Relaxed crystal structures

TiNiGe (P63mc), relaxed in r2SCAN:
{"group": "P6_3mc", "cell": {"a": 4.118, "c": 5.78}, "sites": [["Ge", "2a", 0, 0, 0], ["Ni", "2b", "1/3", "2/3", 0.1551], ["Ti", "2b", "1/3", "2/3", 0.7403]]}

TiNiSi (P63mc), relaxed in r2SCAN:
{"group": "P6_3mc", "cell": {"a": 3.907, "c": 12.567}, "sites": [["Si", "2a", 0, 0, 0], ["Ni", "2b", "1/3", "2/3", 0.0613], ["Ti", "2b", "2/3", "1/3", 0.133], ["Si", "2b", "1/3", "2/3", 0.2503], ["Ni", "2a", 0, 0, 0.3051], ["Ti", "2b", "2/3", "1/3", 0.3735]]}

TiNiGe (R3m), relaxed in r2SCAN:
{"group": "R3m", "cell": {"a": 3.967, "c": 28.436}, "sites": [["Ge", "3a", 0, 0, 0], ["Ni", "3a", 0, 0, 0.6921], ["Ti", "3a", 0, 0, 0.3889], ["Ge", "3a", 0, 0, 0.7789], ["Ni", "3a", 0, 0, 0.4729], ["Ti", "3a", 0, 0, 0.1718], ["Ge", "3a", 0, 0, 0.5578], ["Ni", "3a", 0, 0, 0.9148], ["Ti", "3a", 0, 0, 0.2814]]}

TiNiSi (R3m), relaxed in r2SCAN:
{"group": "R3m", "cell": {"a": 3.911, "c": 37.533}, "sites": [["Si", "3a", 0, 0, 0], ["Ni", "3a", 0, 0, 0.3518], ["Ti", "3a", 0, 0, 0.7081], ["Si", "3a", 0, 0, 0.4168], ["Ni", "3a", 0, 0, 0.7713], ["Ti", "3a", 0, 0, 0.1265], ["Si", "3a", 0, 0, 0.836], ["Ni", "3a", 0, 0, 0.1894], ["Ti", "3a", 0, 0, 0.5472], ["Si", "3a", 0, 0, 0.2528], ["Ni", "3a", 0, 0, 0.9365], ["Ti", "3a", 0, 0, 0.6285]]}

TiNiGe (R-3m), relaxed in r2SCAN:
{"group": "R-3m", "cell": {"a": 3.964, "c": 38.527}, "sites": [["Ti", "3a", 0, 0, 0], ["Ti", "3b", 0, 0, 0.5], ["Ti", "6c", 0, 0, 0.4194], ["Ge", "6c", 0, 0, 0.7077], ["Ge", "6c", 0, 0, 0.125], ["Ni", "6c", 0, 0, 0.0627], ["Ni", "6c", 0, 0, 0.8069]]}
